Relaxed structures from a DFT study of Ti on Mo's site beside a vacancy of Se in free-standing monolayer 2H-MoSe2

They can include metastable forms and reference structures, such as a clean host or a free molecule. Learned potentials proposed many of the starting structures, and made any amorphous part.

A slab (Mo35Se71Ti, charge -1, net moment 1 μB), relaxed in r2SCAN+rVV10:
107
Lattice="19.822 0 0 -9.911 17.1663 0 0 0 19" pbc="T T F"
Se 3.32 1.93 7.817
Se 16.501 1.929 7.817
Se -1.677 4.779 7.812
Se 1.677 4.78 7.811
Se -8.23 16.165 7.782
Se 8.229 16.165 7.782
Se 0 1.885 7.867
Se 6.613 1.915 7.882
Se 9.911 1.912 7.899
Se 13.208 1.915 7.882
Se 4.962 4.778 7.887
Se 8.261 4.774 7.904
Se 11.561 4.774 7.904
Se 14.86 4.778 7.887
Se -3.309 7.633 7.883
Se 0 7.632 7.871
Se 3.309 7.633 7.883
Se 6.609 7.633 7.902
Se 9.911 7.632 7.909
Se 13.213 7.633 7.902
Se -4.951 10.484 7.894
Se -1.651 10.489 7.885
Se 1.651 10.489 7.885
Se 4.95 10.484 7.894
Se 8.256 10.487 7.898
Se 11.565 10.487 7.898
Se -6.591 13.329 7.868
Se -3.297 13.345 7.884
Se 0 13.349 7.888
Se 3.297 13.345 7.884
Se 6.591 13.329 7.869
Se 9.911 13.343 7.878
Se -4.94 16.209 7.862
Se -1.646 16.212 7.884
Se 1.646 16.212 7.884
Se 4.939 16.209 7.862
Mo -1.645 2.892 9.428
Mo 1.644 2.892 9.428
Ti 9.911 17.076 9.377
Mo 3.299 0.033 9.472
Mo 6.608 0.001 9.532
Mo 13.213 0.001 9.532
Mo 16.522 0.032 9.472
Mo 4.943 2.862 9.525
Mo 14.879 2.862 9.525
Mo -3.288 5.72 9.531
Mo 0 5.685 9.488
Mo 3.287 5.72 9.531
Mo -1.653 8.576 9.536
Mo 1.652 8.576 9.536
Mo -6.598 11.443 9.548
Mo -3.298 11.441 9.546
Mo 0 11.439 9.543
Mo 3.298 11.441 9.546
Mo 6.597 11.443 9.548
Mo 9.911 11.447 9.546
Mo -8.236 14.297 9.509
Mo -4.956 14.302 9.528
Mo -1.651 14.304 9.542
Mo 1.651 14.305 9.543
Mo 4.955 14.302 9.529
Mo 8.236 14.297 9.509
Mo 0 17.164 9.547
Mo 8.254 2.862 9.553
Mo 11.568 2.862 9.553
Mo 6.604 5.725 9.556
Mo 9.911 5.723 9.564
Mo 13.218 5.725 9.556
Mo -4.949 8.579 9.554
Mo 4.949 8.579 9.553
Mo 8.256 8.586 9.561
Mo 11.566 8.586 9.561
Se 3.216 1.913 11.136
Se 16.606 1.913 11.136
Se -8.295 16.27 11.121
Se 8.295 16.27 11.121
Se 6.583 1.904 11.194
Se 9.911 1.904 11.206
Se 13.239 1.904 11.194
Se -1.611 4.708 11.156
Se 1.611 4.708 11.156
Se 4.935 4.76 11.192
Se 8.252 4.766 11.215
Se 11.57 4.766 11.215
Se 14.887 4.76 11.192
Se -3.289 7.614 11.2
Se 0 7.588 11.168
Se 3.289 7.614 11.2
Se 6.599 7.631 11.215
Se 9.911 7.634 11.218
Se 13.222 7.631 11.215
Se -4.948 10.491 11.207
Se -1.648 10.48 11.199
Se 1.647 10.48 11.199
Se 4.948 10.491 11.207
Se 8.257 10.504 11.209
Se 11.564 10.504 11.209
Se 0 13.35 11.199
Se -6.61 13.366 11.192
Se -3.309 13.357 11.196
Se 3.308 13.357 11.196
Se 6.609 13.366 11.192
Se 9.911 13.386 11.17
Se -4.99 16.234 11.16
Se -1.661 16.213 11.198
Se 1.66 16.213 11.198
Se 4.989 16.234 11.16

A slab (Mo35Se71Ti, charge -1, net moment 3 μB), relaxed in r2SCAN+rVV10:
107
Lattice="19.822 0 0 -9.911 17.1663 0 0 0 19" pbc="T T F"
Se 3.361 1.908 7.799
Se 16.464 1.89 7.799
Se 1.668 4.805 7.812
Se -1.669 4.854 7.78
Se -8.228 16.168 7.783
Se 8.235 16.184 7.826
Se -0.004 1.915 7.911
Se 6.628 1.907 7.882
Se 9.909 1.907 7.898
Se 13.192 1.906 7.878
Se 4.963 4.775 7.888
Se 8.261 4.771 7.902
Se 11.556 4.771 7.901
Se 14.855 4.778 7.878
Se 0.004 7.647 7.88
Se 3.31 7.645 7.882
Se 6.608 7.633 7.905
Se 9.909 7.631 7.909
Se 13.21 7.636 7.901
Se -3.314 7.654 7.883
Se -4.954 10.493 7.9
Se -1.651 10.498 7.893
Se 1.652 10.496 7.895
Se 4.953 10.488 7.901
Se 8.256 10.488 7.905
Se 11.563 10.488 7.905
Se -6.598 13.336 7.885
Se -3.296 13.347 7.892
Se 0.001 13.349 7.896
Se 3.297 13.343 7.893
Se 6.601 13.335 7.886
Se 9.914 13.34 7.883
Se -4.935 16.204 7.871
Se -1.643 16.207 7.889
Se 1.642 16.207 7.891
Se 4.921 16.19 7.866
Mo 1.742 2.873 9.419
Mo 18.082 2.957 9.382
Ti -9.831 17.09 9.404
Mo 3.309 0.023 9.489
Mo 13.209 0 9.538
Mo 4.957 2.846 9.524
Mo 14.865 2.85 9.514
Mo -3.296 5.732 9.517
Mo -0.004 5.708 9.499
Mo 3.29 5.732 9.523
Mo 13.215 5.723 9.549
Mo -1.653 8.588 9.542
Mo 1.657 8.586 9.543
Mo -8.255 14.297 9.525
Mo -4.952 14.303 9.538
Mo 4.95 14.301 9.542
Mo 8.259 14.299 9.527
Mo -3.294 17.165 9.538
Mo 6.579 17.153 9.493
Mo 8.26 2.86 9.554
Mo 11.562 2.858 9.553
Mo 6.607 5.722 9.554
Mo 9.909 5.722 9.562
Mo -4.956 8.587 9.556
Mo 4.95 8.583 9.557
Mo 8.257 8.584 9.565
Mo 11.562 8.584 9.563
Mo -6.602 11.444 9.556
Mo -3.3 11.445 9.555
Mo 0 11.444 9.554
Mo 3.301 11.443 9.556
Mo 6.6 11.442 9.558
Mo 9.91 11.447 9.556
Mo -1.649 14.304 9.551
Mo 1.651 14.302 9.552
Mo -0.001 17.163 9.552
Se 16.589 1.904 11.131
Se 1.629 4.702 11.144
Se 8.293 16.278 11.126
Se 3.253 1.897 11.165
Se 6.594 1.903 11.198
Se 9.911 1.904 11.211
Se 13.233 1.908 11.195
Se -1.629 4.725 11.154
Se 4.933 4.756 11.182
Se 8.252 4.765 11.215
Se 11.569 4.765 11.211
Se 14.887 4.756 11.178
Se -3.296 7.618 11.197
Se 0.002 7.603 11.178
Se 3.292 7.615 11.204
Se 6.6 7.625 11.216
Se 9.91 7.63 11.22
Se 13.22 7.626 11.214
Se -4.951 10.493 11.214
Se -1.649 10.485 11.21
Se 1.649 10.484 11.21
Se 4.951 10.489 11.216
Se 8.257 10.498 11.216
Se 11.564 10.498 11.215
Se -6.612 13.367 11.198
Se -3.307 13.357 11.206
Se 0 13.351 11.21
Se 3.306 13.353 11.209
Se 6.615 13.365 11.201
Se 9.916 13.375 11.193
Se -4.976 16.228 11.172
Se -1.657 16.213 11.206
Se 1.656 16.214 11.205
Se 4.961 16.218 11.185
Se -8.279 16.271 11.161

A slab (Mo35Se71Ti, charge -1, net moment 1 μB), relaxed in HSE06:
107
Lattice="19.6876 0 0 -9.8438 17.05 0 0 0 19" pbc="T T F"
Se 3.3 1.919 7.831
Se 16.387 1.919 7.828
Se -1.667 4.742 7.821
Se 1.666 4.741 7.823
Se -8.172 16.058 7.79
Se 8.172 16.058 7.789
Se -0.001 1.87 7.869
Se 6.569 1.902 7.893
Se 9.843 1.9 7.908
Se 13.117 1.902 7.891
Se 4.929 4.746 7.897
Se 8.205 4.742 7.912
Se 11.482 4.742 7.911
Se 14.758 4.747 7.895
Se -3.287 7.581 7.89
Se 0 7.577 7.879
Se 3.286 7.581 7.891
Se 6.564 7.581 7.909
Se 9.843 7.581 7.916
Se 13.123 7.581 7.909
Se -4.918 10.413 7.901
Se -1.64 10.418 7.893
Se 1.639 10.418 7.893
Se 4.917 10.413 7.901
Se 8.2 10.417 7.905
Se 11.487 10.417 7.905
Se -6.546 13.241 7.876
Se 6.545 13.241 7.876
Se -3.275 13.256 7.892
Se -0.001 13.259 7.896
Se 3.274 13.256 7.892
Se 9.844 13.255 7.888
Se -4.908 16.102 7.874
Se -1.635 16.103 7.894
Se 1.634 16.103 7.893
Se 4.907 16.101 7.872
Mo -1.64 2.869 9.433
Mo 1.639 2.869 9.434
Ti 9.844 16.954 9.381
Mo 3.279 0.038 9.48
Mo 6.564 0.002 9.535
Mo 9.843 -0.002 9.549
Mo 13.123 0.002 9.534
Mo 16.408 0.038 9.477
Mo 4.911 2.845 9.529
Mo 14.775 2.845 9.527
Mo -0.001 5.643 9.491
Mo -3.267 5.681 9.531
Mo 3.266 5.681 9.532
Mo -1.642 8.518 9.536
Mo 1.641 8.517 9.536
Mo -6.553 11.366 9.548
Mo -3.276 11.364 9.546
Mo 0 11.361 9.544
Mo 3.275 11.364 9.546
Mo 6.553 11.366 9.548
Mo 9.843 11.369 9.545
Mo -8.179 14.2 9.511
Mo -4.922 14.206 9.531
Mo -1.64 14.208 9.544
Mo 1.639 14.208 9.544
Mo 4.921 14.206 9.53
Mo 8.179 14.2 9.51
Mo 8.199 2.845 9.555
Mo 11.488 2.845 9.555
Mo 6.56 5.688 9.557
Mo 9.843 5.686 9.564
Mo 13.127 5.688 9.556
Mo -4.916 8.521 9.553
Mo 4.915 8.521 9.554
Mo 8.2 8.529 9.561
Mo 11.487 8.529 9.561
Se 3.203 1.9 11.137
Se 16.483 1.9 11.135
Se -8.238 16.156 11.121
Se 8.237 16.156 11.119
Se 6.541 1.892 11.19
Se 9.844 1.893 11.201
Se 13.147 1.892 11.188
Se -1.603 4.677 11.151
Se 1.602 4.678 11.151
Se 4.903 4.73 11.187
Se 8.197 4.735 11.209
Se 11.491 4.735 11.208
Se 14.784 4.73 11.186
Se 0 7.535 11.162
Se -3.267 7.563 11.192
Se 3.266 7.563 11.193
Se 6.555 7.58 11.208
Se 9.843 7.584 11.211
Se 13.132 7.58 11.207
Se -4.915 10.42 11.199
Se -1.637 10.409 11.192
Se 1.636 10.409 11.192
Se 4.915 10.421 11.2
Se 8.201 10.434 11.201
Se 11.485 10.434 11.201
Se -6.565 13.276 11.186
Se -3.287 13.266 11.19
Se 0 13.259 11.192
Se 3.286 13.267 11.19
Se 6.564 13.276 11.185
Se 9.843 13.295 11.16
Se -4.955 16.124 11.158
Se -1.649 16.104 11.193
Se 1.649 16.104 11.193
Se 4.955 16.124 11.156

A slab (Mo35Se71Ti, charge -1, net moment 3 μB), relaxed in HSE06:
107
Lattice="19.6876 0 0 -9.8438 17.05 0 0 0 19" pbc="T T F"
Se 3.345 1.891 7.806
Se 16.347 1.873 7.808
Se -1.658 4.827 7.784
Se 1.658 4.782 7.815
Se -8.166 16.05 7.788
Se 8.174 16.069 7.835
Se 0.001 1.9 7.912
Se 6.586 1.891 7.893
Se 9.841 1.892 7.91
Se 13.099 1.891 7.887
Se 4.931 4.743 7.897
Se 8.206 4.738 7.911
Se 11.477 4.738 7.91
Se 14.753 4.747 7.886
Se -3.291 7.607 7.892
Se 0.004 7.599 7.891
Se 3.289 7.598 7.891
Se 6.564 7.581 7.914
Se 9.842 7.579 7.92
Se 13.12 7.585 7.911
Se -4.919 10.422 7.913
Se -1.639 10.429 7.907
Se 1.641 10.428 7.908
Se 4.919 10.418 7.913
Se 8.2 10.415 7.917
Se 11.486 10.415 7.916
Se -6.55 13.242 7.897
Se 6.555 13.242 7.897
Se 9.848 13.246 7.895
Se -3.273 13.256 7.907
Se 0 13.259 7.912
Se 3.273 13.252 7.907
Se -4.9 16.092 7.886
Se -1.632 16.095 7.904
Se 1.629 16.095 7.905
Se 4.883 16.077 7.875
Mo 1.739 2.863 9.413
Mo 17.957 2.94 9.381
Ti -9.759 16.959 9.401
Mo 3.287 0.022 9.494
Mo 6.574 -0.002 9.545
Mo 13.118 -0.001 9.542
Mo 4.926 2.825 9.525
Mo 14.761 2.832 9.514
Mo -3.274 5.696 9.516
Mo -0.004 5.673 9.5
Mo 3.269 5.698 9.522
Mo -1.642 8.531 9.547
Mo 1.647 8.53 9.548
Mo -8.195 14.195 9.528
Mo -4.918 14.204 9.546
Mo 4.916 14.205 9.547
Mo 8.203 14.195 9.529
Mo 6.526 17.034 9.496
Mo 8.205 2.841 9.558
Mo 11.483 2.839 9.555
Mo 6.564 5.683 9.556
Mo 9.842 5.682 9.565
Mo 13.125 5.685 9.551
Mo -4.922 8.528 9.559
Mo 4.918 8.525 9.561
Mo 8.201 8.525 9.568
Mo 11.485 8.524 9.567
Mo -6.556 11.364 9.562
Mo -3.276 11.367 9.562
Mo 0.001 11.366 9.562
Mo 3.279 11.365 9.563
Mo 6.556 11.364 9.562
Mo 9.844 11.366 9.56
Mo -1.638 14.207 9.56
Mo 1.64 14.205 9.56
Mo -0.001 17.046 9.559
Se 16.47 1.891 11.124
Se -1.62 4.697 11.148
Se 1.622 4.675 11.137
Se 8.234 16.163 11.119
Se 3.233 1.887 11.158
Se 6.55 1.891 11.195
Se 9.844 1.893 11.208
Se 13.142 1.896 11.19
Se 4.9 4.725 11.174
Se 8.197 4.733 11.211
Se 11.491 4.733 11.206
Se 14.786 4.725 11.17
Se -3.274 7.566 11.193
Se 0.002 7.551 11.174
Se 3.272 7.564 11.2
Se 6.556 7.572 11.212
Se 9.843 7.577 11.216
Se 13.13 7.572 11.21
Se -4.918 10.42 11.213
Se -1.638 10.413 11.21
Se 1.639 10.412 11.21
Se 4.918 10.417 11.214
Se 8.202 10.425 11.213
Se 11.485 10.424 11.213
Se -6.567 13.274 11.198
Se -3.285 13.266 11.207
Se 0 13.26 11.212
Se 3.285 13.262 11.208
Se 6.571 13.274 11.198
Se 9.85 13.282 11.188
Se -4.944 16.119 11.171
Se -1.646 16.104 11.207
Se 1.644 16.104 11.205
Se 4.925 16.106 11.184
Se -8.221 16.152 11.16

A slab (Mo35Se71Ti, charge -2), relaxed in r2SCAN+rVV10:
107
Lattice="19.822 0 0 -9.911 17.1663 0 0 0 19" pbc="T T F"
Se -0.001 1.899 7.739
Se -1.662 4.766 7.843
Se 1.663 4.766 7.843
Se -8.257 16.19 7.843
Se 8.257 16.19 7.843
Se 3.287 1.928 7.864
Se 6.602 1.911 7.929
Se 9.911 1.91 7.948
Se 13.219 1.911 7.93
Se 16.533 1.927 7.863
Se 4.956 4.771 7.922
Se 14.866 4.771 7.923
Se -3.306 7.629 7.918
Se 0 7.648 7.892
Se 3.306 7.63 7.918
Se 6.606 7.629 7.945
Se 13.215 7.628 7.945
Se -4.952 10.486 7.936
Se -1.653 10.498 7.923
Se 1.652 10.498 7.923
Se 4.951 10.487 7.936
Se 8.256 10.488 7.943
Se 11.566 10.488 7.943
Se -6.598 13.34 7.914
Se 6.597 13.34 7.915
Se 9.911 13.346 7.919
Se -3.3 13.351 7.928
Se 0 13.355 7.93
Se 3.299 13.351 7.928
Se -4.949 16.212 7.905
Se -1.65 16.215 7.932
Se 1.649 16.215 7.932
Se 4.948 16.211 7.905
Se 8.258 4.767 7.951
Se 11.563 4.767 7.951
Se 9.911 7.627 7.955
Ti 0 0.049 9.43
Mo -1.558 2.86 9.446
Mo 1.556 2.862 9.445
Mo 3.291 0.025 9.519
Mo 16.53 0.025 9.519
Mo 0 5.705 9.506
Mo 6.6 -0.001 9.578
Mo 13.221 -0.002 9.579
Mo 4.924 2.863 9.561
Mo 8.248 2.857 9.6
Mo 11.573 2.857 9.6
Mo 14.897 2.863 9.561
Mo -3.282 5.71 9.558
Mo 3.282 5.71 9.558
Mo 6.596 5.72 9.597
Mo 9.911 5.719 9.609
Mo 13.226 5.719 9.597
Mo -4.944 8.578 9.592
Mo -1.649 8.58 9.567
Mo 1.648 8.581 9.567
Mo 4.943 8.578 9.592
Mo 8.254 8.583 9.604
Mo 11.567 8.583 9.604
Mo -6.597 11.447 9.59
Mo -3.299 11.444 9.587
Mo 0 11.444 9.582
Mo 3.299 11.444 9.587
Mo 6.597 11.447 9.59
Mo 9.911 11.448 9.59
Mo -8.249 14.3 9.554
Mo -4.958 14.308 9.574
Mo -1.652 14.306 9.587
Mo 1.651 14.306 9.587
Mo 4.957 14.308 9.574
Mo 8.249 14.3 9.554
Mo 0 17.164 9.595
Se 3.161 1.918 11.158
Se 6.562 1.904 11.235
Se 13.259 1.904 11.236
Se 16.66 1.917 11.159
Se -1.58 4.688 11.175
Se 1.58 4.688 11.175
Se 4.918 4.754 11.229
Se 14.904 4.754 11.23
Se -3.278 7.603 11.23
Se 0 7.591 11.199
Se 3.278 7.603 11.23
Se -4.947 10.49 11.246
Se -1.648 10.48 11.235
Se 1.647 10.48 11.235
Se 4.946 10.49 11.246
Se 8.255 10.504 11.25
Se 11.566 10.504 11.25
Se -6.616 13.373 11.233
Se -3.311 13.359 11.238
Se 0 13.35 11.242
Se 3.311 13.359 11.238
Se 6.615 13.373 11.233
Se 9.911 13.385 11.219
Se -4.999 16.236 11.21
Se -1.665 16.214 11.243
Se 1.664 16.214 11.243
Se 4.999 16.236 11.21
Se -8.315 16.286 11.157
Se 8.315 16.285 11.156
Se 9.911 1.904 11.252
Se 8.246 4.763 11.257
Se 11.576 4.763 11.257
Se 6.592 7.627 11.254
Se 9.911 7.632 11.261
Se 13.229 7.626 11.254

A slab (Mo35Se71Ti, charge -2), relaxed in HSE06:
107
Lattice="19.6876 0 0 -9.8438 17.05 0 0 0 19" pbc="T T F"
Se 0.001 1.884 7.748
Se -8.197 16.08 7.85
Se 8.2 16.08 7.849
Se 3.267 1.917 7.875
Se 6.558 1.9 7.936
Se 13.128 1.899 7.934
Se 16.421 1.917 7.87
Se -1.653 4.732 7.85
Se 1.652 4.73 7.853
Se 4.923 4.74 7.93
Se 14.764 4.741 7.928
Se -3.284 7.577 7.924
Se 0 7.595 7.898
Se 3.283 7.576 7.925
Se 13.125 7.578 7.95
Se -4.918 10.415 7.942
Se -1.642 10.427 7.929
Se 1.641 10.426 7.929
Se 4.918 10.415 7.941
Se 8.2 10.416 7.948
Se 11.487 10.416 7.948
Se -6.553 13.249 7.921
Se 6.553 13.25 7.92
Se -3.278 13.262 7.935
Se -0.001 13.265 7.937
Se 3.277 13.261 7.934
Se 9.844 13.255 7.926
Se -4.916 16.103 7.914
Se -1.638 16.106 7.939
Se 1.637 16.105 7.938
Se 4.915 16.102 7.911
Se 9.843 1.898 7.953
Se 8.203 4.736 7.956
Se 11.484 4.737 7.955
Se 6.561 7.577 7.95
Se 9.844 7.576 7.959
Ti 0 0.045 9.432
Mo -1.549 2.842 9.444
Mo 1.549 2.841 9.448
Mo 3.273 0.029 9.522
Mo 16.415 0.029 9.517
Mo -0.001 5.665 9.505
Mo 6.557 0 9.579
Mo 9.844 -0.001 9.594
Mo 13.131 0 9.576
Mo 4.894 2.847 9.563
Mo 8.193 2.84 9.599
Mo 11.494 2.84 9.598
Mo 14.793 2.847 9.558
Mo -3.262 5.67 9.557
Mo 3.261 5.67 9.559
Mo 6.553 5.682 9.596
Mo 9.844 5.682 9.607
Mo 13.135 5.682 9.595
Mo -4.911 8.519 9.59
Mo -1.638 8.522 9.566
Mo 1.637 8.522 9.566
Mo 4.91 8.519 9.59
Mo 8.198 8.525 9.602
Mo 11.489 8.525 9.602
Mo -6.553 11.368 9.589
Mo -3.277 11.367 9.586
Mo 0 11.367 9.581
Mo 3.276 11.367 9.585
Mo 6.552 11.368 9.589
Mo 9.843 11.369 9.588
Mo -8.193 14.2 9.554
Mo -4.924 14.212 9.574
Mo -1.641 14.21 9.587
Mo 1.64 14.21 9.586
Mo 4.924 14.211 9.572
Mo 8.193 14.2 9.552
Se 3.145 1.907 11.156
Se 6.521 1.893 11.229
Se 9.844 1.892 11.244
Se 13.168 1.893 11.227
Se 16.544 1.906 11.151
Se -1.568 4.655 11.168
Se 1.568 4.657 11.169
Se 4.887 4.725 11.224
Se 8.191 4.732 11.249
Se 11.497 4.732 11.248
Se 14.801 4.723 11.222
Se -0.001 7.538 11.19
Se -3.256 7.551 11.222
Se 3.255 7.552 11.222
Se 6.548 7.576 11.245
Se 13.139 7.575 11.245
Se -4.913 10.418 11.238
Se -1.636 10.408 11.227
Se 1.636 10.409 11.227
Se 4.913 10.419 11.237
Se 8.199 10.432 11.241
Se 11.487 10.432 11.241
Se -6.571 13.282 11.226
Se -3.289 13.268 11.231
Se 0 13.26 11.234
Se 3.289 13.269 11.23
Se 6.571 13.282 11.225
Se 9.844 13.293 11.21
Se -4.963 16.127 11.205
Se -1.652 16.105 11.236
Se 1.653 16.105 11.234
Se 4.965 16.128 11.201
Se -8.255 16.172 11.153
Se 8.254 16.172 11.151
Se 9.843 7.581 11.252

A slab (Mo35Se71Ti, charge +1, net moment 1 μB), relaxed in HSE06:
107
Lattice="19.6876 0 0 -9.8438 17.05 0 0 0 19" pbc="T T F"
Se -8.112 16.012 7.742
Se 8.115 16.029 7.806
Se 3.333 1.932 7.871
Se 6.586 1.909 7.923
Se 9.842 1.902 7.938
Se 13.101 1.908 7.917
Se 16.358 1.9 7.87
Se 8.209 4.749 7.947
Se 11.479 4.749 7.947
Se -1.686 4.807 7.856
Se 1.687 4.765 7.886
Se 4.94 4.759 7.945
Se 14.75 4.759 7.937
Se -3.294 7.599 7.944
Se 0.003 7.575 7.947
Se 3.292 7.592 7.94
Se 13.12 7.586 7.95
Se -4.916 10.412 7.945
Se -1.64 10.417 7.944
Se 1.638 10.416 7.944
Se 4.915 10.409 7.942
Se 8.198 10.404 7.941
Se 11.49 10.403 7.942
Se -6.539 13.221 7.915
Se 3.269 13.248 7.931
Se 6.543 13.222 7.915
Se 9.85 13.22 7.9
Se -3.274 13.254 7.934
Se -0.003 13.255 7.938
Se -4.894 16.104 7.909
Se -1.634 16.102 7.929
Se 1.624 16.101 7.929
Se 4.865 16.082 7.89
Se 6.568 7.584 7.951
Se 9.844 7.579 7.952
Se -0.006 1.849 8.185
Ti 9.934 16.734 9.355
Mo 3.278 0.043 9.505
Mo 1.728 2.911 9.514
Mo -1.717 2.984 9.48
Mo 8.207 14.183 9.533
Mo 11.492 14.186 9.534
Mo 6.517 17.035 9.505
Mo 6.571 0.01 9.571
Mo 9.84 0.004 9.586
Mo 13.117 0.008 9.567
Mo 4.939 2.846 9.573
Mo 11.482 2.846 9.589
Mo 14.751 2.847 9.561
Mo 8.207 2.85 9.591
Mo -0.001 5.636 9.565
Mo -3.277 5.698 9.59
Mo 3.279 5.701 9.594
Mo 6.571 5.694 9.601
Mo 9.844 5.688 9.603
Mo 13.122 5.694 9.598
Mo -1.646 8.523 9.594
Mo 1.65 8.521 9.594
Mo 4.923 8.526 9.602
Mo 8.205 8.526 9.604
Mo 11.483 8.524 9.604
Mo 14.761 8.528 9.604
Mo -6.555 11.357 9.591
Mo -3.279 11.366 9.595
Mo -0.001 11.364 9.594
Mo 3.28 11.363 9.593
Mo 6.553 11.355 9.588
Mo 9.844 11.361 9.582
Mo -4.927 14.209 9.567
Mo -1.641 14.211 9.586
Mo 1.638 14.208 9.585
Mo 4.916 14.211 9.566
Se 8.218 16.155 11.123
Se 3.264 1.9 11.195
Se 6.566 1.894 11.234
Se 9.844 1.895 11.241
Se 13.13 1.897 11.228
Se 16.451 1.899 11.164
Se -1.631 4.727 11.242
Se 1.638 4.711 11.228
Se 4.927 4.737 11.234
Se 11.485 4.736 11.249
Se 14.766 4.731 11.23
Se 0.003 7.546 11.222
Se -1.639 10.418 11.247
Se 1.639 10.417 11.246
Se 8.203 10.427 11.245
Se 11.483 10.425 11.246
Se -6.571 13.272 11.219
Se -3.291 13.274 11.233
Se -0.002 13.265 11.239
Se 3.286 13.268 11.233
Se 6.574 13.271 11.214
Se 9.851 13.278 11.202
Se -8.226 16.144 11.178
Se -4.952 16.131 11.188
Se -1.648 16.108 11.234
Se 1.642 16.108 11.23
Se 4.921 16.113 11.204
Se 8.206 4.738 11.253
Se -3.283 7.582 11.251
Se 3.282 7.582 11.254
Se 6.565 7.583 11.257
Se 9.844 7.58 11.258
Se 13.123 7.581 11.258
Se -4.92 10.426 11.252
Se 4.92 10.424 11.251

A slab (Mo35Se71Ti, charge +1, net moment 1 μB), relaxed in rev-vdW-DF2:
107
Lattice="19.8217 0 0 -9.9108 17.1661 0 0 0 19" pbc="T T F"
Se -8.181 16.125 7.737
Se 8.181 16.125 7.737
Se 3.351 1.933 7.822
Se 16.471 1.935 7.821
Se -1.696 4.814 7.825
Se 1.696 4.814 7.826
Se 6.63 1.92 7.878
Se 9.91 1.914 7.898
Se 13.192 1.921 7.877
Se 4.971 4.786 7.901
Se 8.264 4.779 7.907
Se 11.558 4.779 7.907
Se 14.851 4.786 7.901
Se -3.315 7.643 7.897
Se 0 7.625 7.899
Se 3.315 7.643 7.896
Se 6.613 7.634 7.909
Se 9.911 7.628 7.912
Se 13.209 7.633 7.91
Se -4.949 10.478 7.901
Se -1.651 10.486 7.899
Se 1.651 10.487 7.899
Se 4.949 10.478 7.9
Se 8.255 10.473 7.901
Se 11.568 10.473 7.901
Se -6.585 13.309 7.874
Se -3.294 13.341 7.888
Se 0 13.344 7.894
Se 3.294 13.341 7.887
Se 6.585 13.309 7.872
Se 9.912 13.311 7.863
Se -4.921 16.204 7.86
Se -1.643 16.211 7.887
Se 1.642 16.211 7.886
Se 4.921 16.205 7.859
Se 0.001 1.855 8.149
Ti 9.911 16.877 9.338
Mo 3.305 0.021 9.479
Mo 6.613 0.011 9.549
Mo 13.209 0.012 9.549
Mo 16.516 0.022 9.479
Mo 4.967 2.858 9.547
Mo 14.855 2.858 9.548
Mo 1.726 2.955 9.473
Mo 18.096 2.954 9.472
Mo 0 5.667 9.535
Mo -4.955 14.302 9.547
Mo 4.955 14.303 9.546
Mo 8.251 14.285 9.515
Mo 11.571 14.286 9.516
Mo 9.911 0.002 9.566
Mo 8.261 2.866 9.572
Mo 11.56 2.865 9.572
Mo -3.297 5.735 9.571
Mo 3.297 5.736 9.571
Mo 6.612 5.73 9.582
Mo 9.91 5.724 9.586
Mo 13.21 5.73 9.582
Mo -1.659 8.577 9.571
Mo 1.659 8.577 9.57
Mo 4.956 8.581 9.583
Mo 8.261 8.581 9.586
Mo 11.56 8.581 9.586
Mo 14.865 8.581 9.583
Mo -6.599 11.43 9.572
Mo -3.302 11.441 9.573
Mo 0 11.439 9.571
Mo 3.303 11.442 9.573
Mo 6.598 11.43 9.571
Mo 9.911 11.436 9.564
Mo -1.651 14.305 9.564
Mo 1.652 14.305 9.564
Se -8.287 16.261 11.146
Se 8.284 16.257 11.145
Se 3.255 1.913 11.182
Se 6.603 1.906 11.236
Se 9.91 1.905 11.245
Se 13.219 1.906 11.235
Se 16.568 1.914 11.181
Se -1.638 4.741 11.23
Se 1.639 4.742 11.23
Se 4.953 4.761 11.233
Se 14.868 4.76 11.234
Se 0 7.589 11.218
Se -1.65 10.485 11.246
Se 1.65 10.485 11.246
Se 8.259 10.496 11.25
Se -6.615 13.36 11.22
Se -3.31 13.36 11.236
Se 0 13.353 11.239
Se 3.31 13.361 11.235
Se 6.615 13.36 11.219
Se 9.911 13.37 11.205
Se -4.981 16.235 11.191
Se -1.659 16.216 11.234
Se 1.659 16.216 11.234
Se 4.981 16.236 11.191
Se 8.258 4.766 11.256
Se 11.563 4.766 11.256
Se -3.301 7.629 11.254
Se 3.302 7.629 11.254
Se 6.608 7.632 11.261
Se 9.911 7.628 11.263
Se 13.214 7.632 11.262
Se -4.951 10.493 11.254
Se 4.951 10.493 11.253
Se 11.562 10.496 11.25
